Relaxed structures from a DFT study of atomic H adsorbed on Mo(110) precovered with 6.8 N per nm²

They can include metastable forms and reference structures, such as a clean host or a free molecule. Learned potentials proposed many of the starting structures, and made any amorphous part.

A slab (Mo100N12), relaxed in rev-vdW-DF2 with the first 50 atoms held:
112
Lattice="13.6343 0 0 -4.5448 12.8545 0 0 0 22.5" pbc="T T F"
Mo 0 0 6
Mo 2.727 0 6
Mo 5.454 0 6
Mo 8.181 0 6
Mo 10.907 0 6
Mo -0.909 2.571 6
Mo 1.818 2.571 6
Mo 4.545 2.571 6
Mo 7.272 2.571 6
Mo 9.998 2.571 6
Mo -1.818 5.142 6
Mo 0.909 5.142 6
Mo 3.636 5.142 6
Mo 6.363 5.142 6
Mo 9.089 5.142 6
Mo -2.727 7.713 6
Mo 0 7.713 6
Mo 2.727 7.713 6
Mo 5.454 7.713 6
Mo 8.181 7.713 6
Mo -3.636 10.284 6
Mo -0.909 10.284 6
Mo 1.818 10.284 6
Mo 4.545 10.284 6
Mo 7.272 10.284 6
Mo 0.909 1.286 8.226
Mo 3.636 1.286 8.226
Mo 6.363 1.286 8.226
Mo 9.089 1.286 8.226
Mo 11.816 1.286 8.226
Mo 0 3.856 8.226
Mo 2.727 3.856 8.226
Mo 5.454 3.856 8.226
Mo 8.181 3.856 8.226
Mo 10.907 3.856 8.226
Mo -0.909 6.427 8.226
Mo 1.818 6.427 8.226
Mo 4.545 6.427 8.226
Mo 7.272 6.427 8.226
Mo 9.999 6.427 8.226
Mo -1.818 8.998 8.226
Mo 0.909 8.998 8.226
Mo 3.636 8.998 8.226
Mo 6.363 8.998 8.226
Mo 9.089 8.998 8.226
Mo -2.727 11.569 8.226
Mo 0 11.569 8.226
Mo 2.727 11.569 8.226
Mo 5.454 11.569 8.226
Mo 8.181 11.569 8.226
Mo 5.474 0.021 10.442
Mo 10.906 0.011 10.38
Mo 7.252 2.617 10.446
Mo 9.978 2.581 10.447
Mo 12.713 2.556 10.432
Mo 6.363 5.141 10.391
Mo 9.052 5.133 10.448
Mo 0.898 5.154 10.405
Mo 2.733 7.718 10.43
Mo 8.187 7.739 10.449
Mo 10.897 7.686 10.436
Mo -0.911 10.287 10.383
Mo 4.541 10.296 10.428
Mo 8.181 0.002 10.455
Mo 1.803 2.569 10.478
Mo 4.512 2.556 10.454
Mo -1.802 5.137 10.463
Mo 3.625 5.141 10.525
Mo 0.005 7.707 10.512
Mo 5.457 7.725 10.532
Mo -3.587 10.285 10.454
Mo 1.829 10.29 10.514
Mo 7.271 10.292 10.452
Mo -1.802 12.813 10.461
Mo 9.092 12.843 10.463
Mo 3.548 1.263 12.649
Mo 6.463 1.295 12.61
Mo 11.783 1.269 12.613
Mo 9.07 1.391 12.641
Mo 10.759 3.864 12.639
Mo 10.033 6.327 12.622
Mo 0.756 9.113 12.579
Mo 9.075 9.096 12.622
Mo 8.29 11.587 12.639
Mo 5.624 11.828 12.616
Mo 0.945 1.099 12.69
Mo -0.179 3.588 12.714
Mo 5.224 3.635 12.73
Mo 2.42 3.912 12.71
Mo 4.755 6.286 12.687
Mo 1.928 6.58 12.693
Mo 7.411 6.719 12.726
Mo -1.897 8.733 12.706
Mo 3.547 8.87 12.707
Mo 0.233 11.736 12.722
Mo 7.956 4.007 12.77
Mo -0.76 6.182 12.782
Mo 6.221 9.298 12.751
Mo -2.474 11.372 12.791
Mo 3.026 11.522 12.788
N 6.392 5.126 13.386
N 0.846 5.12 13.49
N -0.896 10.281 13.476
N 4.579 10.366 13.523
N 9.387 3.003 13.727
N -2.238 7.124 13.748
N 7.652 8.373 13.748
N -3.912 12.307 13.745
N -0.573 2.026 13.801
N 3.745 2.863 13.752
N 3.419 7.232 13.765
N 1.654 12.594 13.75

A slab (Mo100N12), relaxed in rev-vdW-DF2 with the first 50 atoms held:
112
Lattice="13.6343 0 0 -4.5448 12.8545 0 0 0 22.5" pbc="T T F"
Mo 0 0 6
Mo 2.727 0 6
Mo 5.454 0 6
Mo 8.181 0 6
Mo 10.907 0 6
Mo -0.909 2.571 6
Mo 1.818 2.571 6
Mo 4.545 2.571 6
Mo 7.272 2.571 6
Mo 9.998 2.571 6
Mo -1.818 5.142 6
Mo 0.909 5.142 6
Mo 3.636 5.142 6
Mo 6.363 5.142 6
Mo 9.089 5.142 6
Mo -2.727 7.713 6
Mo 0 7.713 6
Mo 2.727 7.713 6
Mo 5.454 7.713 6
Mo 8.181 7.713 6
Mo -3.636 10.284 6
Mo -0.909 10.284 6
Mo 1.818 10.284 6
Mo 4.545 10.284 6
Mo 7.272 10.284 6
Mo 0.909 1.286 8.226
Mo 3.636 1.286 8.226
Mo 6.363 1.286 8.226
Mo 9.089 1.286 8.226
Mo 11.816 1.286 8.226
Mo 0 3.856 8.226
Mo 2.727 3.856 8.226
Mo 5.454 3.856 8.226
Mo 8.181 3.856 8.226
Mo 10.907 3.856 8.226
Mo -0.909 6.427 8.226
Mo 1.818 6.427 8.226
Mo 4.545 6.427 8.226
Mo 7.272 6.427 8.226
Mo 9.999 6.427 8.226
Mo -1.818 8.998 8.226
Mo 0.909 8.998 8.226
Mo 3.636 8.998 8.226
Mo 6.363 8.998 8.226
Mo 9.089 8.998 8.226
Mo -2.727 11.569 8.226
Mo 0 11.569 8.226
Mo 2.727 11.569 8.226
Mo 5.454 11.569 8.226
Mo 8.181 11.569 8.226
Mo 5.474 0.02 10.442
Mo 10.906 0.011 10.38
Mo 7.253 2.617 10.446
Mo 9.978 2.581 10.447
Mo 12.713 2.556 10.432
Mo 6.363 5.141 10.391
Mo 9.052 5.133 10.448
Mo 0.898 5.154 10.405
Mo 2.733 7.718 10.43
Mo 8.187 7.738 10.449
Mo 10.898 7.686 10.436
Mo -0.911 10.286 10.383
Mo 4.542 10.296 10.428
Mo 8.181 0.002 10.454
Mo 1.803 2.569 10.478
Mo 4.512 2.556 10.453
Mo -1.802 5.137 10.463
Mo 3.625 5.141 10.525
Mo 0.005 7.707 10.512
Mo 5.457 7.725 10.532
Mo -3.587 10.285 10.455
Mo 1.829 10.289 10.514
Mo 7.272 10.291 10.452
Mo -1.802 12.812 10.461
Mo 9.092 12.843 10.463
Mo 3.549 1.263 12.649
Mo 6.463 1.294 12.61
Mo 11.783 1.269 12.612
Mo 9.07 1.391 12.641
Mo 10.759 3.864 12.639
Mo 10.034 6.327 12.622
Mo 0.756 9.112 12.579
Mo 9.075 9.096 12.622
Mo 8.29 11.587 12.639
Mo 5.624 11.828 12.616
Mo 0.945 1.099 12.69
Mo -0.178 3.588 12.714
Mo 5.225 3.635 12.73
Mo 2.421 3.912 12.71
Mo 4.755 6.286 12.687
Mo 1.929 6.579 12.693
Mo 7.412 6.719 12.726
Mo -1.896 8.732 12.706
Mo 3.548 8.87 12.707
Mo 0.233 11.735 12.722
Mo 7.956 4.007 12.77
Mo -0.759 6.181 12.782
Mo 6.222 9.298 12.751
Mo -2.473 11.372 12.792
Mo 3.027 11.522 12.789
N 6.392 5.126 13.386
N 0.847 5.119 13.49
N -0.896 10.281 13.477
N 4.58 10.366 13.522
N 9.387 3.003 13.727
N -2.238 7.124 13.748
N 7.652 8.373 13.748
N -3.911 12.307 13.745
N -0.573 2.026 13.801
N 3.746 2.862 13.752
N 3.419 7.232 13.765
N 1.654 12.594 13.75

A slab (Mo100N12), relaxed in rev-vdW-DF2 with the first 50 atoms held:
112
Lattice="13.6343 0 0 -4.5448 12.8545 0 0 0 22.5" pbc="T T F"
Mo 0 0 6
Mo 2.727 0 6
Mo 5.454 0 6
Mo 8.181 0 6
Mo 10.907 0 6
Mo -0.909 2.571 6
Mo 1.818 2.571 6
Mo 4.545 2.571 6
Mo 7.272 2.571 6
Mo 9.998 2.571 6
Mo -1.818 5.142 6
Mo 0.909 5.142 6
Mo 3.636 5.142 6
Mo 6.363 5.142 6
Mo 9.089 5.142 6
Mo -2.727 7.713 6
Mo 0 7.713 6
Mo 2.727 7.713 6
Mo 5.454 7.713 6
Mo 8.181 7.713 6
Mo -3.636 10.284 6
Mo -0.909 10.284 6
Mo 1.818 10.284 6
Mo 4.545 10.284 6
Mo 7.272 10.284 6
Mo 0.909 1.286 8.226
Mo 3.636 1.286 8.226
Mo 6.363 1.286 8.226
Mo 9.089 1.286 8.226
Mo 11.816 1.286 8.226
Mo 0 3.856 8.226
Mo 2.727 3.856 8.226
Mo 5.454 3.856 8.226
Mo 8.181 3.856 8.226
Mo 10.907 3.856 8.226
Mo -0.909 6.427 8.226
Mo 1.818 6.427 8.226
Mo 4.545 6.427 8.226
Mo 7.272 6.427 8.226
Mo 9.999 6.427 8.226
Mo -1.818 8.998 8.226
Mo 0.909 8.998 8.226
Mo 3.636 8.998 8.226
Mo 6.363 8.998 8.226
Mo 9.089 8.998 8.226
Mo -2.727 11.569 8.226
Mo 0 11.569 8.226
Mo 2.727 11.569 8.226
Mo 5.454 11.569 8.226
Mo 8.181 11.569 8.226
Mo 10.911 0.011 10.382
Mo 4.514 2.552 10.442
Mo 12.718 2.553 10.432
Mo 0.915 5.142 10.405
Mo 6.365 5.14 10.389
Mo 2.731 7.72 10.429
Mo 8.192 7.737 10.439
Mo 10.904 7.684 10.445
Mo -3.592 10.287 10.446
Mo -0.91 10.284 10.385
Mo 4.559 10.285 10.428
Mo 5.477 0.015 10.453
Mo 8.188 0.003 10.457
Mo 1.809 2.571 10.479
Mo 7.248 2.619 10.454
Mo 9.974 2.584 10.452
Mo -1.802 5.129 10.464
Mo 3.625 5.144 10.51
Mo 9.047 5.137 10.455
Mo 0 7.705 10.528
Mo 5.455 7.724 10.514
Mo 1.828 10.291 10.532
Mo 7.273 10.285 10.451
Mo -1.807 12.815 10.452
Mo 9.091 12.845 10.46
Mo 3.554 1.283 12.636
Mo 6.468 1.314 12.623
Mo 11.772 1.276 12.621
Mo 9.07 1.399 12.649
Mo 10.748 3.862 12.639
Mo 4.705 6.323 12.581
Mo 10.017 6.317 12.634
Mo 9.062 9.085 12.609
Mo 8.282 11.583 12.634
Mo 5.632 11.819 12.613
Mo 0.944 1.11 12.682
Mo -0.178 3.581 12.712
Mo 5.231 3.695 12.719
Mo -0.759 6.147 12.747
Mo 1.929 6.587 12.689
Mo 7.352 6.694 12.717
Mo -1.951 8.71 12.713
Mo 3.55 8.871 12.703
Mo 0.711 9.148 12.686
Mo 0.242 11.798 12.732
Mo 2.441 3.934 12.754
Mo 7.934 4.022 12.805
Mo 6.217 9.265 12.793
Mo -2.495 11.388 12.756
Mo 3.058 11.538 12.754
N -0.913 10.295 13.383
N 0.879 5.096 13.487
N 6.375 5.136 13.483
N 4.612 10.343 13.529
N 3.797 2.866 13.744
N 9.383 3.006 13.738
N -2.216 7.073 13.745
N 7.679 8.318 13.746
N -3.91 12.311 13.733
N -0.572 2.02 13.805
N 2.049 8.209 13.767
N 1.715 12.591 13.755

A slab (HMo100N12), relaxed in rev-vdW-DF2 with the first 50 atoms held:
113
Lattice="13.6343 0 0 -4.5448 12.8545 0 0 0 20" pbc="T T F"
Mo 0 0 6
Mo 2.727 0 6
Mo 5.454 0 6
Mo 8.181 0 6
Mo 10.907 0 6
Mo -0.909 2.571 6
Mo 1.818 2.571 6
Mo 4.545 2.571 6
Mo 7.272 2.571 6
Mo 9.998 2.571 6
Mo -1.818 5.142 6
Mo 0.909 5.142 6
Mo 3.636 5.142 6
Mo 6.363 5.142 6
Mo 9.089 5.142 6
Mo -2.727 7.713 6
Mo 0 7.713 6
Mo 2.727 7.713 6
Mo 5.454 7.713 6
Mo 8.181 7.713 6
Mo -3.636 10.284 6
Mo -0.909 10.284 6
Mo 1.818 10.284 6
Mo 4.545 10.284 6
Mo 7.272 10.284 6
Mo 0.909 1.286 8.226
Mo 3.636 1.286 8.226
Mo 6.363 1.286 8.226
Mo 9.089 1.286 8.226
Mo 11.816 1.286 8.226
Mo 0 3.856 8.226
Mo 2.727 3.856 8.226
Mo 5.454 3.856 8.226
Mo 8.181 3.856 8.226
Mo 10.907 3.856 8.226
Mo -0.909 6.427 8.226
Mo 1.818 6.427 8.226
Mo 4.545 6.427 8.226
Mo 7.272 6.427 8.226
Mo 9.999 6.427 8.226
Mo -1.818 8.998 8.226
Mo 0.909 8.998 8.226
Mo 3.636 8.998 8.226
Mo 6.363 8.998 8.226
Mo 9.089 8.998 8.226
Mo -2.727 11.569 8.226
Mo 0 11.569 8.226
Mo 2.727 11.569 8.226
Mo 5.454 11.569 8.226
Mo 8.181 11.569 8.226
Mo -0.002 0.002 10.386
Mo 5.452 -0.001 10.417
Mo 1.841 2.592 10.441
Mo 7.275 2.581 10.398
Mo 9.078 5.131 10.439
Mo 3.614 5.187 10.445
Mo 2.728 7.715 10.386
Mo 5.415 7.708 10.442
Mo 10.895 7.725 10.404
Mo -0.905 10.287 10.428
Mo 4.551 10.311 10.448
Mo 7.263 10.255 10.436
Mo 2.742 0.007 10.511
Mo 8.177 0.006 10.453
Mo 10.957 0.001 10.453
Mo -0.889 2.527 10.46
Mo 4.555 2.577 10.465
Mo 10 2.561 10.461
Mo 0.877 5.126 10.454
Mo 11.802 5.14 10.477
Mo 6.339 5.15 10.453
Mo -0.012 7.711 10.524
Mo 8.195 7.705 10.462
Mo -3.631 10.278 10.51
Mo 1.819 10.292 10.527
Mo 9.23 1.288 12.631
Mo -0.085 3.832 12.649
Mo 2.82 3.861 12.614
Mo 7.12 6.442 12.63
Mo 6.393 8.907 12.62
Mo -2.877 11.678 12.578
Mo 5.446 11.663 12.625
Mo 1.148 1.447 12.721
Mo 6.569 1.571 12.653
Mo 10.957 3.656 12.688
Mo 8.168 3.845 12.663
Mo 5.408 3.988 12.666
Mo 9.817 6.144 12.721
Mo 1.58 6.206 12.731
Mo -1.216 6.484 12.705
Mo 1.112 8.858 12.683
Mo -1.712 9.146 12.69
Mo 3.773 9.302 12.722
Mo 8.113 11.299 12.707
Mo -0.093 11.437 12.701
Mo 2.572 11.876 12.744
Mo 12.089 1.077 12.794
Mo 3.935 1.234 12.769
Mo 4.317 6.587 12.755
Mo 9.232 8.745 12.78
N 2.751 7.703 13.366
N 5.477 0.085 13.494
N 10.839 7.688 13.482
N -4.515 12.842 13.487
N 10.651 2.011 13.746
N 2.574 2.303 13.749
N 5.741 5.627 13.732
N 7.757 9.693 13.749
N 4.013 10.958 13.742
H 6.713 3.085 13.829
N 9.484 4.578 13.824
N 0.104 5.43 13.753
N -0.22 9.798 13.763

A slab (HMo100N12), relaxed in rev-vdW-DF2 with the first 50 atoms held:
113
Lattice="13.6343 0 0 -4.5448 12.8545 0 0 0 20" pbc="T T F"
Mo 0 0 6
Mo 2.727 0 6
Mo 5.454 0 6
Mo 8.181 0 6
Mo 10.907 0 6
Mo -0.909 2.571 6
Mo 1.818 2.571 6
Mo 4.545 2.571 6
Mo 7.272 2.571 6
Mo 9.998 2.571 6
Mo -1.818 5.142 6
Mo 0.909 5.142 6
Mo 3.636 5.142 6
Mo 6.363 5.142 6
Mo 9.089 5.142 6
Mo -2.727 7.713 6
Mo 0 7.713 6
Mo 2.727 7.713 6
Mo 5.454 7.713 6
Mo 8.181 7.713 6
Mo -3.636 10.284 6
Mo -0.909 10.284 6
Mo 1.818 10.284 6
Mo 4.545 10.284 6
Mo 7.272 10.284 6
Mo 0.909 1.286 8.226
Mo 3.636 1.286 8.226
Mo 6.363 1.286 8.226
Mo 9.089 1.286 8.226
Mo 11.816 1.286 8.226
Mo 0 3.856 8.226
Mo 2.727 3.856 8.226
Mo 5.454 3.856 8.226
Mo 8.181 3.856 8.226
Mo 10.907 3.856 8.226
Mo -0.909 6.427 8.226
Mo 1.818 6.427 8.226
Mo 4.545 6.427 8.226
Mo 7.272 6.427 8.226
Mo 9.999 6.427 8.226
Mo -1.818 8.998 8.226
Mo 0.909 8.998 8.226
Mo 3.636 8.998 8.226
Mo 6.363 8.998 8.226
Mo 9.089 8.998 8.226
Mo -2.727 11.569 8.226
Mo 0 11.569 8.226
Mo 2.727 11.569 8.226
Mo 5.454 11.569 8.226
Mo 8.181 11.569 8.226
Mo 2.704 0.015 10.448
Mo -0.906 2.569 10.393
Mo 7.276 2.572 10.401
Mo 3.632 5.111 10.444
Mo 9.092 5.146 10.429
Mo 0.919 5.169 10.438
Mo -2.727 7.711 10.417
Mo 2.771 7.713 10.445
Mo 5.454 7.713 10.383
Mo 4.56 10.242 10.448
Mo -0.905 10.297 10.4
Mo 0.907 12.84 10.429
Mo 6.33 12.835 10.441
Mo 8.173 0.002 10.476
Mo 13.612 0.049 10.452
Mo 1.772 2.569 10.456
Mo 4.559 2.557 10.465
Mo 9.988 2.574 10.51
Mo 6.363 5.132 10.527
Mo -1.818 5.156 10.511
Mo 0.002 7.724 10.459
Mo 8.189 7.717 10.529
Mo -3.628 10.28 10.459
Mo 1.822 10.269 10.471
Mo 7.298 10.299 10.451
Mo 3.466 1.286 12.633
Mo 2.74 3.748 12.631
Mo 11.063 3.748 12.584
Mo 1.794 6.502 12.616
Mo -0.049 11.596 12.646
Mo 5.383 11.561 12.633
Mo 8.284 11.598 12.627
Mo -2.773 11.706 12.643
Mo 6.175 0.991 12.706
Mo 11.592 1.128 12.718
Mo 8.81 1.356 12.75
Mo 5.6 3.572 12.747
Mo 8.293 4.012 12.689
Mo 0.073 4.123 12.715
Mo 4.423 6.131 12.709
Mo 9.915 6.293 12.699
Mo 7.08 6.569 12.684
Mo 3.883 8.808 12.75
Mo 1.05 8.978 12.659
Mo 6.616 9.223 12.727
Mo -1.606 9.297 12.659
Mo 2.783 11.384 12.691
Mo 0.647 1.465 12.808
Mo -1.055 6.691 12.771
Mo 9.441 8.956 12.753
N 5.462 7.718 13.379
N 7.242 2.512 13.461
N -0.909 2.573 13.496
N -2.647 7.768 13.494
N 10.166 0.288 13.744
N 2.104 0.444 13.738
N 4.149 4.493 13.743
N 0.398 5.751 13.743
N 2.491 9.735 13.741
N 8.095 10.017 13.746
N 8.414 5.632 13.77
H -0.239 9.927 13.831
N 1.323 12.28 13.812

A slab (HMo100N12), relaxed in rev-vdW-DF2 with the first 50 atoms held:
113
Lattice="13.6343 0 0 -4.5448 12.8545 0 0 0 20" pbc="T T F"
Mo 0 0 6
Mo 2.727 0 6
Mo 5.454 0 6
Mo 8.181 0 6
Mo 10.907 0 6
Mo -0.909 2.571 6
Mo 1.818 2.571 6
Mo 4.545 2.571 6
Mo 7.272 2.571 6
Mo 9.998 2.571 6
Mo -1.818 5.142 6
Mo 0.909 5.142 6
Mo 3.636 5.142 6
Mo 6.363 5.142 6
Mo 9.089 5.142 6
Mo -2.727 7.713 6
Mo 0 7.713 6
Mo 2.727 7.713 6
Mo 5.454 7.713 6
Mo 8.181 7.713 6
Mo -3.636 10.284 6
Mo -0.909 10.284 6
Mo 1.818 10.284 6
Mo 4.545 10.284 6
Mo 7.272 10.284 6
Mo 0.909 1.286 8.226
Mo 3.636 1.286 8.226
Mo 6.363 1.286 8.226
Mo 9.089 1.286 8.226
Mo 11.816 1.286 8.226
Mo 0 3.856 8.226
Mo 2.727 3.856 8.226
Mo 5.454 3.856 8.226
Mo 8.181 3.856 8.226
Mo 10.907 3.856 8.226
Mo -0.909 6.427 8.226
Mo 1.818 6.427 8.226
Mo 4.545 6.427 8.226
Mo 7.272 6.427 8.226
Mo 9.999 6.427 8.226
Mo -1.818 8.998 8.226
Mo 0.909 8.998 8.226
Mo 3.636 8.998 8.226
Mo 6.363 8.998 8.226
Mo 9.089 8.998 8.226
Mo -2.727 11.569 8.226
Mo 0 11.569 8.226
Mo 2.727 11.569 8.226
Mo 5.454 11.569 8.226
Mo 8.181 11.569 8.226
Mo 8.159 0.013 10.443
Mo -0.901 2.571 10.403
Mo 4.554 2.57 10.405
Mo 9.085 5.116 10.444
Mo 0.913 5.151 10.429
Mo -2.727 7.714 10.384
Mo 2.74 7.718 10.426
Mo 8.223 7.714 10.445
Mo 4.548 10.295 10.381
Mo -1.852 12.831 10.436
Mo 6.359 12.834 10.433
Mo 5.433 0.049 10.456
Mo 1.805 2.571 10.504
Mo 7.232 2.565 10.467
Mo 10.018 2.561 10.461
Mo -1.813 5.135 10.524
Mo 3.632 5.154 10.514
Mo 6.368 5.16 10.454
Mo 0.011 7.72 10.532
Mo 5.455 7.714 10.452
Mo 10.009 10.242 10.452
Mo -0.885 10.298 10.453
Mo 1.821 10.288 10.455
Mo 7.272 10.272 10.456
Mo 9.078 12.853 10.477
Mo 8.932 1.268 12.627
Mo 2.876 3.767 12.578
Mo 7.244 6.513 12.611
Mo 6.462 9.015 12.629
Mo 3.806 9.258 12.607
Mo -2.81 11.561 12.634
Mo 0.114 11.602 12.626
Mo 5.414 11.55 12.62
Mo 11.636 1.001 12.716
Mo 3.406 1.115 12.696
Mo 0.622 1.357 12.745
Mo 11.076 3.577 12.738
Mo 8.235 3.741 12.656
Mo 0.116 4.017 12.693
Mo 5.524 4.128 12.742
Mo 9.872 6.137 12.705
Mo 1.724 6.304 12.704
Mo -1.107 6.577 12.684
Mo -1.576 9.223 12.73
Mo 8.219 11.386 12.679
Mo 2.696 11.699 12.654
Mo 4.399 6.693 12.797
Mo 9.322 8.807 12.755
Mo 1.236 8.971 12.753
Mo 6.081 1.477 12.87
N -2.728 7.722 13.386
N 12.704 2.516 13.479
N 4.469 2.582 13.488
N 2.799 7.771 13.521
N 1.973 0.293 13.737
N 7.572 0.439 13.743
N 7.907 9.733 13.73
H 6.83 3.169 13.804
N 9.634 4.497 13.751
N 0.227 5.64 13.772
N 5.858 5.788 13.757
N -0.112 10.026 13.756
N 6.708 12.292 13.805

A slab (HMo100N12), relaxed in rev-vdW-DF2 with the first 50 atoms held:
113
Lattice="13.6343 0 0 -4.5448 12.8545 0 0 0 20" pbc="T T F"
Mo 0 0 6
Mo 2.727 0 6
Mo 5.454 0 6
Mo 8.181 0 6
Mo 10.907 0 6
Mo -0.909 2.571 6
Mo 1.818 2.571 6
Mo 4.545 2.571 6
Mo 7.272 2.571 6
Mo 9.998 2.571 6
Mo -1.818 5.142 6
Mo 0.909 5.142 6
Mo 3.636 5.142 6
Mo 6.363 5.142 6
Mo 9.089 5.142 6
Mo -2.727 7.713 6
Mo 0 7.713 6
Mo 2.727 7.713 6
Mo 5.454 7.713 6
Mo 8.181 7.713 6
Mo -3.636 10.284 6
Mo -0.909 10.284 6
Mo 1.818 10.284 6
Mo 4.545 10.284 6
Mo 7.272 10.284 6
Mo 0.909 1.286 8.226
Mo 3.636 1.286 8.226
Mo 6.363 1.286 8.226
Mo 9.089 1.286 8.226
Mo 11.816 1.286 8.226
Mo 0 3.856 8.226
Mo 2.727 3.856 8.226
Mo 5.454 3.856 8.226
Mo 8.181 3.856 8.226
Mo 10.907 3.856 8.226
Mo -0.909 6.427 8.226
Mo 1.818 6.427 8.226
Mo 4.545 6.427 8.226
Mo 7.272 6.427 8.226
Mo 9.999 6.427 8.226
Mo -1.818 8.998 8.226
Mo 0.909 8.998 8.226
Mo 3.636 8.998 8.226
Mo 6.363 8.998 8.226
Mo 9.089 8.998 8.226
Mo -2.727 11.569 8.226
Mo 0 11.569 8.226
Mo 2.727 11.569 8.226
Mo 5.454 11.569 8.226
Mo 8.181 11.569 8.226
Mo 2.705 0.045 10.445
Mo 1.819 2.574 10.386
Mo 4.506 2.567 10.443
Mo 9.986 2.583 10.404
Mo -1.814 5.145 10.428
Mo 6.354 5.113 10.437
Mo 3.642 5.17 10.448
Mo -0.003 7.712 10.417
Mo 8.179 7.715 10.386
Mo -3.613 10.305 10.441
Mo 1.82 10.294 10.398
Mo 3.625 12.844 10.438
Mo 5.429 0.009 10.453
Mo 7.285 2.562 10.462
Mo 12.713 2.57 10.524
Mo 9.094 5.136 10.51
Mo 0.91 5.151 10.527
Mo -2.712 7.72 10.51
Mo 2.723 7.719 10.453
Mo 5.503 7.713 10.453
Mo 7.291 10.239 10.461
Mo -0.899 10.29 10.465
Mo 4.546 10.273 10.461
Mo 9.057 12.839 10.454
Mo 6.348 12.853 10.476
Mo 6.211 1.302 12.631
Mo 5.484 3.766 12.62
Mo 4.536 6.521 12.625
Mo 9.849 6.538 12.578
Mo 3.775 9 12.631
Mo 8.095 11.546 12.649
Mo -2.634 11.573 12.614
Mo 8.907 1.003 12.721
Mo 0.67 1.065 12.731
Mo 11.508 1.341 12.704
Mo 0.203 3.716 12.683
Mo 11.012 4.004 12.689
Mo 2.864 4.159 12.722
Mo 7.204 6.158 12.708
Mo -1.002 6.294 12.7
Mo 1.663 6.733 12.745
Mo 9.328 9.159 12.721
Mo 1.113 9.283 12.654
Mo 5.503 11.369 12.688
Mo 2.713 11.557 12.662
Mo -0.045 11.702 12.665
Mo 3.408 1.446 12.755
Mo 8.323 3.603 12.78
Mo 6.634 8.79 12.795
Mo -1.52 8.946 12.768
N 1.841 2.561 13.366
N 9.929 2.546 13.482
N 8.209 7.701 13.487
N 0.023 7.797 13.493
N 4.831 0.487 13.732
N 6.848 4.552 13.749
N 3.104 5.815 13.742
N 5.196 9.724 13.746
N -2.881 10.015 13.749
N 12.829 0.289 13.753
N -1.13 4.656 13.763
H 1.263 10.796 13.829
N 4.03 12.291 13.823

A slab (Mo100N12), relaxed in rev-vdW-DF2 with the first 50 atoms held:
112
Lattice="13.6343 0 0 -4.5448 12.8545 0 0 0 20" pbc="T T F"
Mo 0 0 6
Mo 2.727 0 6
Mo 5.454 0 6
Mo 8.181 0 6
Mo 10.907 0 6
Mo -0.909 2.571 6
Mo 1.818 2.571 6
Mo 4.545 2.571 6
Mo 7.272 2.571 6
Mo 9.998 2.571 6
Mo -1.818 5.142 6
Mo 0.909 5.142 6
Mo 3.636 5.142 6
Mo 6.363 5.142 6
Mo 9.089 5.142 6
Mo -2.727 7.713 6
Mo 0 7.713 6
Mo 2.727 7.713 6
Mo 5.454 7.713 6
Mo 8.181 7.713 6
Mo -3.636 10.284 6
Mo -0.909 10.284 6
Mo 1.818 10.284 6
Mo 4.545 10.284 6
Mo 7.272 10.284 6
Mo 0.909 1.286 8.226
Mo 3.636 1.286 8.226
Mo 6.363 1.286 8.226
Mo 9.089 1.286 8.226
Mo 11.816 1.286 8.226
Mo 0 3.856 8.226
Mo 2.727 3.856 8.226
Mo 5.454 3.856 8.226
Mo 8.181 3.856 8.226
Mo 10.907 3.856 8.226
Mo -0.909 6.427 8.226
Mo 1.818 6.427 8.226
Mo 4.545 6.427 8.226
Mo 7.272 6.427 8.226
Mo 9.999 6.427 8.226
Mo -1.818 8.998 8.226
Mo 0.909 8.998 8.226
Mo 3.636 8.998 8.226
Mo 6.363 8.998 8.226
Mo 9.089 8.998 8.226
Mo -2.727 11.569 8.226
Mo 0 11.569 8.226
Mo 2.727 11.569 8.226
Mo 5.454 11.569 8.226
Mo 8.181 11.569 8.226
Mo -0.907 2.569 10.389
Mo 7.278 2.571 10.405
Mo 3.632 5.113 10.445
Mo 9.094 5.149 10.43
Mo 0.92 5.166 10.438
Mo -2.713 7.714 10.429
Mo 2.771 7.716 10.446
Mo 5.452 7.714 10.385
Mo -0.905 10.295 10.383
Mo 0.901 12.837 10.433
Mo 6.332 12.835 10.442
Mo 2.702 0.014 10.451
Mo 8.172 0.001 10.478
Mo 13.611 0.048 10.453
Mo 1.775 2.566 10.455
Mo 4.561 2.559 10.464
Mo 9.988 2.573 10.51
Mo 6.363 5.134 10.529
Mo -1.816 5.153 10.514
Mo 0.001 7.715 10.451
Mo 8.19 7.719 10.532
Mo 4.556 10.244 10.451
Mo -3.628 10.287 10.457
Mo 1.819 10.274 10.46
Mo 7.296 10.299 10.453
Mo 3.477 1.291 12.639
Mo 2.745 3.747 12.633
Mo 11.069 3.749 12.582
Mo 1.79 6.514 12.609
Mo 1.01 9.012 12.633
Mo -1.64 9.249 12.614
Mo -0.043 11.559 12.623
Mo 5.372 11.566 12.634
Mo 8.288 11.597 12.624
Mo -2.747 11.682 12.647
Mo 6.185 1.009 12.712
Mo 11.594 1.123 12.719
Mo 5.604 3.576 12.748
Mo 8.292 4.014 12.69
Mo 0.082 4.122 12.718
Mo 4.413 6.138 12.712
Mo 9.912 6.3 12.703
Mo 7.074 6.576 12.686
Mo 6.604 9.228 12.732
Mo 2.763 11.394 12.681
Mo 8.805 1.362 12.754
Mo 0.663 1.451 12.804
Mo -1.054 6.693 12.792
Mo 3.867 8.816 12.756
Mo 9.421 8.966 12.754
N 5.451 7.725 13.382
N 7.243 2.523 13.487
N -0.896 2.564 13.483
N -2.657 7.77 13.528
N 10.161 0.292 13.744
N 2.113 0.433 13.737
N 4.147 4.501 13.745
N 0.408 5.746 13.745
N 2.452 9.74 13.732
N 8.411 5.636 13.768
N 8.079 10.021 13.755
N 1.25 12.302 13.806
